Relaxed structures from a DFT study of interstitial O at the coherent twin boundary on (112) in W (Im-3m)

They can include metastable forms and reference structures, such as a clean host or a free molecule. Learned potentials proposed many of the starting structures, and made any amorphous part.

A guest at one site (OW168), relaxed in r2SCAN with the slip held:
169
Lattice="0 -8.9631 0 8.2331 4.4815 0 0 0 36.4246" pbc="T T T"
W 0.919 -6.722 1.22
W 3.663 -6.721 1.22
W 0.918 -2.241 1.219
W 3.663 -2.241 1.22
W 6.407 -2.24 1.22
W 6.408 2.241 1.221
W 0.005 -4.481 2.513
W 2.75 -4.481 2.514
W 5.494 -4.481 2.514
W 0.006 0 2.513
W 2.75 0 2.513
W 5.494 0 2.513
W 1.838 -6.722 3.808
W 1.838 -2.241 3.808
W 4.582 -2.24 3.808
W 7.327 -2.24 3.807
W 4.582 2.241 3.808
W 7.326 2.241 3.807
W 0.925 -4.481 5.093
W 3.67 -4.481 5.092
W 6.414 -4.481 5.092
W 0.926 0 5.092
W 3.67 0 5.092
W 6.414 0 5.093
W 2.742 -6.722 6.391
W 2.742 -2.24 6.391
W 5.486 -2.241 6.39
W 8.231 -2.241 6.391
W 5.487 2.241 6.391
W 8.231 2.241 6.391
W 1.832 -4.481 7.651
W 4.576 -4.481 7.652
W 7.321 -4.481 7.653
W 1.832 0 7.653
W 4.576 0 7.653
W 7.32 0 7.652
W 0.893 -6.722 9.02
W 3.637 -6.722 9.02
W 0.893 -2.241 9.02
W 3.637 -2.241 9.02
W 6.381 -2.241 9.02
W 6.381 2.241 9.02
W 1.832 -4.481 10.389
W 4.576 -4.481 10.388
W 7.321 -4.481 10.388
W 1.832 0 10.388
W 4.576 0 10.388
W 7.32 0 10.388
W 2.742 -6.722 11.65
W 2.742 -2.24 11.65
W 8.231 -2.241 11.65
W 5.487 2.241 11.65
W 8.231 2.241 11.65
W 5.486 -2.241 11.65
W 0.925 -4.481 12.947
W 3.67 -4.481 12.948
W 6.414 -4.481 12.948
W 0.926 0 12.949
W 3.67 0 12.948
W 6.414 0 12.948
W 1.838 -6.722 14.233
W 1.838 -2.241 14.233
W 4.582 -2.24 14.233
W 7.327 -2.24 14.233
W 4.582 2.241 14.233
W 7.326 2.241 14.234
W 0.005 -4.481 15.527
W 2.75 -4.481 15.526
W 5.494 -4.481 15.527
W 0.006 0 15.527
W 2.75 0 15.527
W 5.494 0 15.527
W 0.919 -6.722 16.821
W 3.663 -6.721 16.82
W 0.918 -2.241 16.821
W 3.663 -2.241 16.82
W 6.407 -2.24 16.82
W 6.408 2.241 16.82
W 1.83 -4.481 18.114
W 4.576 -4.481 18.114
W 7.32 -4.481 18.115
W 1.832 0 18.113
W 4.578 0 18.114
W 7.321 0 18.112
W 0.002 -6.722 19.407
W 2.745 -6.722 19.406
W 0.001 -2.24 19.407
W 2.745 -2.24 19.407
W 5.49 -2.24 19.407
W 5.49 2.24 19.407
W 0.914 -4.481 20.697
W 3.66 -4.482 20.696
W 6.402 -4.481 20.699
W 0.913 0 20.702
W 3.653 -0.001 20.697
W 6.404 0 20.701
W 1.826 -6.722 21.992
W 1.825 -2.242 21.996
W 4.568 -2.243 21.994
W 7.313 -2.241 21.995
W 4.568 2.243 21.991
W 7.313 2.241 21.995
W 2.745 -4.482 23.273
W 5.48 -4.478 23.282
W 8.223 -4.482 23.281
W 2.733 -0.002 23.282
W 5.465 0.001 23.259
W 8.228 0 23.295
W 0.916 -6.733 24.572
W 3.662 -6.726 24.583
W 0.914 -2.243 24.588
W 3.66 -2.239 24.585
W 6.399 -2.238 24.584
W 6.393 2.243 24.571
W 1.901 -4.483 25.815
W 1.816 -0.005 25.849
W 4.547 -0.002 25.849
W 7.203 0.011 25.764
W 4.578 -4.48 25.858
W 7.319 -4.49 25.863
W 0.046 -6.793 27.233
W 2.81 -6.765 27.233
O 0.345 -4.732 27.233
W 2.752 -2.22 27.233
W 5.496 -2.245 27.233
W 5.502 2.245 27.233
W 8.217 2.321 27.233
W 1.901 -4.483 28.65
W 4.578 -4.48 28.607
W 7.319 -4.49 28.602
W 1.816 -0.005 28.616
W 4.547 -0.002 28.616
W 7.203 0.011 28.701
W 0.916 -6.733 29.893
W 3.662 -6.726 29.882
W 0.914 -2.243 29.877
W 3.66 -2.239 29.88
W 6.399 -2.238 29.881
W 6.393 2.243 29.894
W 2.745 -4.482 31.193
W 5.48 -4.478 31.183
W 8.223 -4.482 31.184
W 2.733 -0.002 31.183
W 5.465 0.001 31.206
W 8.228 0 31.17
W 1.826 -6.722 32.473
W 1.825 -2.242 32.469
W 4.568 -2.243 32.471
W 7.313 -2.241 32.47
W 4.568 2.243 32.474
W 7.313 2.241 32.47
W 0.914 -4.481 33.768
W 3.66 -4.482 33.769
W 6.402 -4.481 33.766
W 0.913 0 33.763
W 3.653 -0.001 33.769
W 6.404 0 33.764
W 0.002 -6.722 35.059
W 2.745 -6.722 35.059
W 0.001 -2.24 35.058
W 2.745 -2.24 35.058
W 5.49 -2.24 35.058
W 5.49 2.24 35.058
W 1.83 -4.481 36.351
W 4.576 -4.481 36.352
W 7.32 -4.481 36.35
W 1.832 0 36.352
W 4.578 0 36.351
W 7.321 0 36.353

A guest at one site (OW168), relaxed in r2SCAN with the slip held:
169
Lattice="0 -8.9631 0 8.2331 4.4815 0 0 0 36.4246" pbc="T T T"
W 0.915 -6.733 1.228
W 3.66 -6.734 1.227
W 0.916 -2.252 1.227
W 3.66 -2.253 1.227
W 6.404 -2.252 1.228
W 6.404 2.229 1.228
W 0.003 -4.492 2.52
W 2.747 -4.492 2.521
W 5.491 -4.491 2.521
W 0.003 -0.01 2.52
W 2.747 -0.01 2.52
W 5.491 -0.01 2.52
W 1.836 -6.729 3.813
W 1.836 -2.248 3.813
W 4.581 -2.248 3.813
W 7.325 -2.248 3.813
W 4.581 2.234 3.813
W 7.325 2.234 3.812
W 0.926 -4.484 5.097
W 3.67 -4.484 5.098
W 6.415 -4.484 5.097
W 0.926 -0.003 5.097
W 3.67 -0.002 5.097
W 6.415 -0.002 5.097
W 0.001 -6.718 6.394
W 2.745 -6.718 6.394
W 0.001 -2.237 6.394
W 2.745 -2.237 6.395
W 5.49 -2.237 6.394
W 5.49 2.245 6.394
W 1.837 -4.469 7.656
W 4.582 -4.469 7.656
W 7.326 -4.469 7.656
W 1.837 0.012 7.656
W 4.581 0.012 7.656
W 7.326 0.012 7.656
W 0.908 -6.695 9.022
W 3.652 -6.695 9.022
W 0.907 -2.214 9.022
W 3.652 -2.214 9.022
W 6.397 -2.214 9.022
W 6.396 2.267 9.022
W 1.837 -4.469 10.389
W 4.582 -4.469 10.389
W 7.326 -4.469 10.389
W 1.837 0.012 10.388
W 4.581 0.012 10.389
W 7.326 0.012 10.389
W 0.001 -6.718 11.651
W 2.745 -6.718 11.651
W 0.001 -2.237 11.65
W 2.745 -2.237 11.65
W 5.49 -2.237 11.65
W 5.49 2.245 11.651
W 0.926 -4.484 12.948
W 3.67 -4.484 12.947
W 6.415 -4.484 12.947
W 0.926 -0.003 12.948
W 3.67 -0.002 12.948
W 6.415 -0.002 12.947
W 1.836 -6.729 14.232
W 1.836 -2.248 14.232
W 4.581 -2.248 14.231
W 7.325 -2.248 14.232
W 4.581 2.234 14.232
W 7.325 2.234 14.233
W 0.003 -4.492 15.525
W 2.747 -4.492 15.524
W 5.491 -4.491 15.524
W 0.003 -0.01 15.525
W 2.747 -0.01 15.525
W 5.491 -0.01 15.525
W 0.915 -6.733 16.817
W 3.66 -6.734 16.817
W 0.916 -2.252 16.818
W 3.66 -2.253 16.818
W 6.404 -2.252 16.817
W 6.404 2.229 16.817
W 1.827 -4.493 18.109
W 4.574 -4.494 18.109
W 7.317 -4.493 18.11
W 1.829 -0.011 18.109
W 4.574 -0.012 18.109
W 7.317 -0.011 18.108
W 2.744 -6.733 19.402
W 2.743 -2.25 19.401
W 8.231 -2.25 19.403
W 5.488 -2.249 19.401
W 5.487 2.23 19.402
W 8.232 2.231 19.402
W 0.91 -4.488 20.69
W 3.658 -4.49 20.686
W 6.399 -4.491 20.694
W 0.91 -0.004 20.694
W 3.656 -0.008 20.694
W 6.399 -0.006 20.694
W 1.826 -6.726 21.987
W 1.825 -2.238 21.981
W 4.571 -2.244 21.987
W 7.308 -2.242 21.988
W 4.57 2.236 21.991
W 7.311 2.24 21.987
W 2.747 -4.472 23.244
W 5.48 -4.482 23.276
W 8.219 -4.479 23.269
W 2.737 0.003 23.277
W 5.479 0.001 23.271
W 8.224 0.002 23.271
W 0.902 -6.725 24.535
W 3.66 -6.713 24.588
W 0.909 -2.206 24.555
W 3.671 -2.218 24.574
W 6.402 -2.239 24.577
W 6.4 2.242 24.58
W 1.87 -4.352 25.734
W 1.814 0.022 25.845
W 4.575 0.005 25.842
W 7.269 0.016 25.832
W 4.563 -4.472 25.854
W 7.298 -4.485 25.853
W 2.876 -6.816 27.235
O 1.411 -5.518 27.235
W 8.121 -2.352 27.235
W 0.034 -2.256 27.235
W 2.76 -2.168 27.235
W 5.47 -2.226 27.235
W 5.557 2.257 27.235
W 4.563 -4.472 28.616
W 7.298 -4.485 28.616
W 1.814 0.022 28.625
W 4.575 0.005 28.628
W 7.269 0.016 28.637
W 1.87 -4.352 28.735
W 0.902 -6.725 29.935
W 3.66 -6.713 29.882
W 0.909 -2.206 29.914
W 3.671 -2.218 29.895
W 6.402 -2.239 29.893
W 6.4 2.242 29.889
W 2.747 -4.472 31.225
W 5.48 -4.482 31.194
W 8.219 -4.479 31.2
W 2.737 0.003 31.193
W 5.479 0.001 31.198
W 8.224 0.002 31.198
W 1.826 -6.726 32.483
W 1.825 -2.238 32.489
W 4.571 -2.244 32.483
W 7.308 -2.242 32.481
W 4.57 2.236 32.479
W 7.311 2.24 32.482
W 0.91 -4.488 33.779
W 3.658 -4.49 33.784
W 6.399 -4.491 33.776
W 0.91 -0.004 33.775
W 3.656 -0.008 33.775
W 6.399 -0.006 33.775
W 2.744 -6.733 35.068
W 2.743 -2.25 35.068
W 8.231 -2.25 35.067
W 5.488 -2.249 35.068
W 5.487 2.23 35.068
W 8.232 2.231 35.067
W 1.827 -4.493 36.36
W 4.574 -4.494 36.361
W 7.317 -4.493 36.36
W 1.829 -0.011 36.361
W 4.574 -0.012 36.36
W 7.317 -0.011 36.361

A guest at one site (OW168), relaxed in r2SCAN with the slip held:
169
Lattice="0 -8.9631 0 8.2331 4.4815 0 0 0 36.4246" pbc="T T T"
W 0.918 -6.726 1.223
W 3.663 -6.726 1.222
W 0.919 -2.245 1.223
W 3.663 -2.244 1.223
W 6.408 -2.244 1.222
W 6.407 2.237 1.223
W 0.007 -4.485 2.515
W 2.751 -4.486 2.515
W 5.495 -4.486 2.515
W 0.007 -0.003 2.515
W 2.751 -0.004 2.515
W 5.495 -0.004 2.516
W 1.84 -6.725 3.809
W 1.84 -2.244 3.809
W 4.584 -2.244 3.809
W 7.329 -2.244 3.809
W 4.584 2.237 3.809
W 7.329 2.238 3.808
W 0.929 -4.484 5.093
W 3.673 -4.484 5.093
W 6.418 -4.484 5.093
W 0.929 -0.003 5.093
W 3.673 -0.002 5.094
W 6.418 -0.002 5.093
W 0.003 -6.723 6.391
W 2.747 -6.723 6.391
W 0.003 -2.242 6.391
W 2.747 -2.242 6.391
W 5.491 -2.242 6.391
W 5.492 2.24 6.391
W 1.838 -4.481 7.652
W 4.582 -4.48 7.652
W 7.327 -4.48 7.652
W 1.839 0.001 7.652
W 4.583 0 7.652
W 7.327 0 7.652
W 0.902 -6.718 9.019
W 3.646 -6.718 9.02
W 0.901 -2.236 9.019
W 3.646 -2.236 9.019
W 6.391 -2.236 9.019
W 6.39 2.245 9.019
W 1.832 -4.477 10.386
W 4.577 -4.478 10.387
W 7.321 -4.478 10.387
W 1.831 0.004 10.386
W 4.576 0.004 10.387
W 7.321 0.004 10.386
W 2.74 -6.719 11.648
W 2.74 -2.237 11.648
W 5.485 -2.237 11.648
W 8.229 -2.237 11.648
W 5.485 2.244 11.648
W 8.229 2.244 11.648
W 0.922 -4.478 12.946
W 3.666 -4.479 12.945
W 6.411 -4.478 12.946
W 0.922 0.003 12.946
W 3.667 0.004 12.945
W 6.41 0.004 12.946
W 1.833 -6.72 14.23
W 1.833 -2.237 14.23
W 4.578 -2.238 14.23
W 7.322 -2.238 14.229
W 4.577 2.244 14.23
W 7.322 2.244 14.23
W 0 -8.96 15.524
W 0.001 -4.479 15.523
W 2.745 -4.479 15.524
W 5.49 -4.478 15.523
W 2.745 0.003 15.524
W 5.49 0.002 15.523
W 0.913 -6.72 16.816
W 3.659 -6.72 16.816
W 0.914 -2.239 16.817
W 3.658 -2.239 16.816
W 6.402 -2.239 16.817
W 6.402 2.243 16.817
W 1.828 -4.479 18.107
W 4.573 -4.479 18.11
W 7.317 -4.48 18.11
W 1.828 0.001 18.108
W 4.572 0 18.11
W 7.315 0.002 18.11
W 2.745 -6.722 19.398
W 2.742 -2.24 19.402
W 5.485 -2.241 19.401
W 8.231 -2.239 19.401
W 5.487 2.242 19.403
W 8.231 2.242 19.402
W 0.909 -4.48 20.691
W 3.657 -4.48 20.691
W 6.402 -4.481 20.697
W 0.911 0 20.697
W 3.659 0 20.691
W 6.399 0.003 20.694
W 1.83 -6.719 21.969
W 1.827 -2.242 21.986
W 4.572 -2.242 21.992
W 7.306 -2.241 21.983
W 4.571 2.242 21.989
W 7.31 2.244 21.988
W 2.736 -4.487 23.277
W 5.48 -4.482 23.271
W 8.225 -4.484 23.287
W 2.74 -0.001 23.273
W 5.48 -0.004 23.28
W 8.214 0.011 23.259
W 0.863 -6.697 24.488
W 3.691 -6.706 24.569
W 0.917 -2.267 24.568
W 3.686 -2.273 24.571
W 6.397 -2.241 24.595
W 6.412 2.243 24.59
W 1.825 -4.442 25.839
W 1.944 -0.151 25.798
W 4.576 -4.491 25.857
W 7.259 -4.509 25.856
W 4.58 0.012 25.861
W 7.319 0.009 25.856
O 1.307 -7.349 26.327
W 2.749 -2.275 27.239
W 0.033 -2.214 27.243
W 2.897 -6.669 27.343
W 5.45 -2.216 27.252
W 5.551 2.239 27.259
W 8.068 -2.132 27.356
W 1.821 -4.489 28.615
W 4.574 -4.467 28.623
W 7.293 -4.462 28.622
W 1.825 -0.022 28.649
W 4.56 -0.002 28.624
W 7.283 0.039 28.639
W 0.904 -6.715 29.892
W 3.663 -6.717 29.891
W 0.911 -2.237 29.882
W 3.656 -2.24 29.891
W 6.382 -2.23 29.912
W 6.404 2.258 29.898
W 2.732 -4.479 31.187
W 5.474 -4.479 31.195
W 8.217 -4.474 31.193
W 2.727 0.002 31.184
W 5.472 0.006 31.193
W 8.221 0.006 31.193
W 1.825 -6.722 32.474
W 1.819 -2.24 32.475
W 4.562 -2.239 32.48
W 7.309 -2.239 32.477
W 4.567 2.24 32.482
W 7.311 2.243 32.478
W 0.911 -4.483 33.771
W 3.654 -4.481 33.77
W 6.399 -4.481 33.771
W 0.912 -0.001 33.769
W 3.655 -0.001 33.771
W 6.401 -0.001 33.771
W 0.001 -6.725 35.063
W 2.743 -6.724 35.064
W 0 -2.243 35.062
W 2.743 -2.243 35.062
W 5.488 -2.243 35.063
W 5.488 2.238 35.062
W 1.831 -4.485 36.354
W 4.575 -4.485 36.355
W 7.32 -4.484 36.355
W 1.831 -0.003 36.355
W 4.575 -0.004 36.354
W 7.319 -0.003 36.355

A guest at one site (OW168), relaxed in r2SCAN with the slip held:
169
Lattice="0 -8.9631 0 8.2331 4.4815 0 0 0 36.4246" pbc="T T T"
W 0.919 -6.731 1.237
W 3.663 -6.729 1.242
W 0.916 -2.249 1.233
W 3.656 -2.247 1.242
W 6.404 -2.248 1.238
W 6.406 2.231 1.237
W 0.005 -4.488 2.528
W 2.748 -4.488 2.529
W 5.494 -4.488 2.528
W 0.006 -0.008 2.529
W 2.749 -0.009 2.529
W 5.493 -0.009 2.529
W 1.836 -6.727 3.824
W 1.837 -2.246 3.824
W 4.582 -2.246 3.823
W 7.327 -2.246 3.824
W 4.581 2.236 3.823
W 7.326 2.235 3.822
W 0.926 -4.484 5.107
W 3.671 -4.483 5.107
W 6.416 -4.483 5.108
W 0.926 -0.002 5.107
W 3.67 -0.003 5.107
W 6.415 -0.003 5.107
W 2.743 -6.721 6.405
W 2.743 -2.239 6.405
W 5.487 -2.239 6.405
W 8.231 -2.239 6.406
W 5.487 2.242 6.404
W 8.232 2.242 6.404
W 1.834 -4.474 7.665
W 4.577 -4.474 7.665
W 7.323 -4.475 7.664
W 1.834 0.007 7.665
W 4.577 0.007 7.665
W 7.322 0.007 7.665
W 0.893 -6.705 9.033
W 3.637 -6.705 9.031
W 0.893 -2.224 9.033
W 3.637 -2.224 9.033
W 6.381 -2.224 9.033
W 6.382 2.257 9.032
W 1.826 -4.473 10.399
W 4.571 -4.473 10.399
W 7.315 -4.473 10.399
W 1.827 0.009 10.399
W 4.571 0.008 10.399
W 7.315 0.008 10.4
W 2.737 -6.719 11.66
W 2.737 -2.237 11.66
W 5.481 -2.237 11.66
W 8.226 -2.237 11.66
W 5.481 2.244 11.66
W 8.226 2.245 11.66
W 0.92 -4.481 12.958
W 3.665 -4.481 12.958
W 6.409 -4.481 12.957
W 0.92 0 12.957
W 3.664 0 12.958
W 6.409 0 12.958
W 1.833 -6.725 14.241
W 1.833 -2.243 14.242
W 4.577 -2.243 14.241
W 7.321 -2.243 14.241
W 4.577 2.238 14.241
W 7.321 2.238 14.241
W 0.001 -4.486 15.535
W 2.746 -4.486 15.535
W 5.49 -4.486 15.535
W 0.001 -0.005 15.535
W 2.746 -0.004 15.535
W 5.49 -0.004 15.535
W 0.915 -6.728 16.827
W 3.659 -6.728 16.827
W 0.915 -2.246 16.827
W 3.659 -2.246 16.828
W 6.403 -2.246 16.827
W 6.403 2.235 16.827
W 1.83 -4.487 18.119
W 4.574 -4.487 18.119
W 7.318 -4.487 18.119
W 1.829 -0.006 18.119
W 4.574 -0.005 18.12
W 7.318 -0.006 18.119
W 0 -6.727 19.411
W 2.744 -6.727 19.41
W 0 -2.246 19.411
W 2.744 -2.246 19.411
W 5.489 -2.246 19.411
W 5.489 2.236 19.411
W 0.914 -4.485 20.703
W 3.658 -4.485 20.704
W 6.402 -4.485 20.703
W 0.913 -0.004 20.703
W 3.658 -0.004 20.703
W 6.403 -0.004 20.704
W 1.827 -6.724 21.995
W 1.826 -2.242 21.997
W 4.571 -2.242 21.997
W 7.314 -2.242 21.995
W 4.571 2.239 21.997
W 7.316 2.239 21.998
W 2.74 -4.479 23.281
W 5.483 -4.48 23.282
W 8.226 -4.481 23.28
W 2.74 0.001 23.279
W 5.482 0.001 23.282
W 8.226 0.003 23.283
W 0.92 -6.715 24.567
W 3.669 -6.717 24.579
W 0.925 -2.238 24.583
W 3.665 -2.237 24.581
W 6.409 -2.235 24.577
W 6.41 2.246 24.581
W 1.836 -4.477 25.845
W 4.582 -4.469 25.843
W 7.324 -4.477 25.843
W 1.834 0.011 25.827
W 4.576 0.006 25.847
W 7.317 0.016 25.841
W 0.015 -6.708 27.174
W 2.777 -6.704 27.173
W 0.019 -2.222 27.209
W 2.771 -2.226 27.214
W 5.509 -2.222 27.217
W 5.507 2.259 27.214
W 1.832 -4.455 28.586
W 4.567 -4.479 28.581
W 7.307 -4.471 28.592
W 1.858 -0.019 28.553
W 4.577 0.018 28.589
W 7.314 0.011 28.583
W 1.017 -6.749 29.646
W 6.361 -2.248 29.832
W 6.395 2.263 29.848
W 3.673 -6.715 29.861
W 0.916 -2.204 29.853
W 3.671 -2.235 29.862
W 8.183 0.134 31.128
W 5.478 -4.48 31.17
W 2.765 -4.447 31.168
W 2.732 0.002 31.162
W 5.476 -0.001 31.171
W 8.209 4.448 31.155
O 0.376 -6.256 31.415
W 1.924 -6.77 32.538
W 1.822 -2.234 32.466
W 4.53 -2.241 32.482
W 4.591 2.237 32.473
W 7.312 2.27 32.467
W 7.161 -2.275 32.611
W 0.919 -4.456 33.798
W 3.652 -4.484 33.777
W 6.378 -4.502 33.795
W 0.903 -0.003 33.77
W 3.661 -0.011 33.777
W 6.396 0.005 33.771
W 0.001 -6.728 35.077
W 2.757 -6.731 35.088
W 5.465 -2.251 35.101
W 2.742 -2.244 35.068
W 5.49 2.228 35.075
W 8.231 2.237 35.073
W 1.83 -4.487 36.367
W 4.572 -4.492 36.371
W 7.318 -4.491 36.369
W 1.83 -0.007 36.365
W 4.573 -0.006 36.367
W 7.315 -0.007 36.37

A guest at one site (OW168), relaxed in r2SCAN with the slip held:
169
Lattice="0 -8.9631 0 8.2331 4.4815 0 0 0 36.4246" pbc="T T T"
W 0.919 -6.723 1.214
W 3.664 -6.723 1.213
W 0.919 -2.242 1.213
W 3.664 -2.242 1.213
W 6.408 -2.242 1.213
W 6.408 2.24 1.213
W 0.006 -4.482 2.505
W 2.751 -4.482 2.505
W 5.495 -4.482 2.506
W 0.006 -0.001 2.506
W 2.751 -0.001 2.506
W 5.495 -0.001 2.506
W 1.838 -6.722 3.799
W 1.838 -2.241 3.799
W 4.582 -2.241 3.799
W 7.327 -2.241 3.799
W 4.582 2.241 3.799
W 7.327 2.24 3.799
W 0.926 -4.481 5.083
W 3.67 -4.481 5.084
W 6.415 -4.481 5.083
W 0.926 0 5.083
W 3.67 0.001 5.084
W 6.414 0 5.083
W 2.742 -6.721 6.381
W 2.741 -2.239 6.381
W 5.486 -2.24 6.381
W 8.231 -2.24 6.381
W 5.486 2.242 6.381
W 8.231 2.242 6.381
W 1.831 -4.479 7.642
W 4.575 -4.479 7.641
W 7.32 -4.48 7.641
W 1.831 0.002 7.642
W 4.575 0.002 7.642
W 7.32 0.003 7.642
W 0.892 -6.718 9.009
W 3.636 -6.718 9.008
W 0.892 -2.236 9.009
W 3.636 -2.237 9.009
W 6.381 -2.237 9.009
W 6.381 2.245 9.009
W 1.833 -4.481 10.376
W 4.577 -4.48 10.376
W 7.321 -4.481 10.376
W 1.833 0.001 10.377
W 4.578 0.001 10.377
W 7.322 0.001 10.377
W 2.743 -6.724 11.637
W 0 -2.242 11.638
W 2.744 -2.241 11.637
W 5.488 -2.241 11.637
W 8.232 -2.242 11.635
W 5.488 2.24 11.637
W 0.928 -4.484 12.936
W 3.672 -4.483 12.935
W 6.418 -4.482 12.935
W 0.928 -0.002 12.934
W 3.672 -0.004 12.935
W 6.417 -0.005 12.934
W 1.84 -6.726 14.217
W 1.839 -2.246 14.221
W 4.585 -2.244 14.22
W 7.328 -2.245 14.22
W 4.587 2.239 14.212
W 7.329 2.239 14.22
W 0.002 -4.486 15.514
W 2.754 -4.485 15.514
W 5.498 -4.485 15.515
W 0.008 -0.007 15.513
W 2.753 -0.009 15.508
W 5.499 -0.002 15.514
W 0.919 -6.725 16.806
W 3.674 -6.735 16.783
W 0.916 -2.247 16.808
W 3.67 -2.241 16.81
W 6.414 -2.243 16.806
W 6.409 2.241 16.812
W 1.817 -4.467 18.064
W 4.58 -4.481 18.106
W 7.319 -4.474 18.105
W 1.833 -0.025 18.088
W 4.591 -0.02 18.097
W 7.319 0.004 18.106
W 2.809 -6.836 19.298
W 8.196 -2.254 19.383
W 2.743 -2.239 19.409
W 5.506 -2.219 19.403
W 5.489 2.25 19.414
W 8.215 2.267 19.403
O 2.28 -5.608 20.725
W 6.429 -4.469 20.722
W 0.782 -4.356 20.74
W 3.783 -4.358 20.691
W 0.917 -0.002 20.714
W 3.65 -0.002 20.722
W 6.37 0.013 20.714
W 1.823 -2.238 22.028
W 4.583 -2.216 22.034
W 7.311 -2.231 22.025
W 7.294 2.263 22.034
W 4.602 2.229 22.054
W 1.757 -6.837 22.151
W 5.474 -4.477 23.324
W 2.731 -0.025 23.343
W 5.477 0.009 23.323
W 8.217 0.002 23.326
W 8.204 4.463 23.333
W 2.741 -4.471 23.366
W 3.657 -6.724 24.631
W 0.905 -2.238 24.624
W 3.659 -2.243 24.626
W 6.399 -2.237 24.622
W 6.393 2.241 24.629
W 0.901 -6.732 24.66
W 1.819 -4.476 25.888
W 4.569 -4.482 25.889
W 7.303 -4.48 25.886
W 1.817 -0.008 25.898
W 4.561 -0.004 25.891
W 7.304 0.002 25.886
W 2.745 -6.72 27.261
W -0.001 -2.235 27.257
W 2.746 -2.24 27.257
W 5.487 -2.237 27.255
W 8.231 -2.236 27.26
W 5.489 2.243 27.257
W 1.818 -4.481 28.623
W 4.564 -4.481 28.624
W 7.308 -4.48 28.623
W 1.819 0.001 28.628
W 4.563 0.002 28.624
W 7.306 0.003 28.622
W 0.912 -6.721 29.888
W 3.657 -6.721 29.887
W 0.913 -2.241 29.886
W 3.657 -2.241 29.886
W 6.4 -2.24 29.885
W 6.401 2.241 29.886
W 2.733 -4.482 31.183
W 5.477 -4.481 31.183
W 8.221 -4.482 31.184
W 2.733 0 31.184
W 5.477 0 31.184
W 8.221 0 31.183
W 1.823 -6.723 32.468
W 1.823 -2.241 32.468
W 4.568 -2.241 32.468
W 7.312 -2.241 32.468
W 4.568 2.24 32.468
W 7.312 2.24 32.468
W 0.913 -4.482 33.761
W 3.658 -4.482 33.761
W 6.402 -4.483 33.761
W 0.913 -0.001 33.761
W 3.657 -0.001 33.761
W 6.402 -0.001 33.761
W 0.001 -6.723 35.054
W 2.745 -6.723 35.054
W 0.001 -2.242 35.054
W 2.746 -2.242 35.054
W 5.49 -2.242 35.054
W 5.49 2.24 35.054
W 1.833 -4.483 36.346
W 4.577 -4.483 36.346
W 7.321 -4.483 36.346
W 1.833 -0.001 36.346
W 4.577 -0.001 36.346
W 7.322 -0.001 36.346
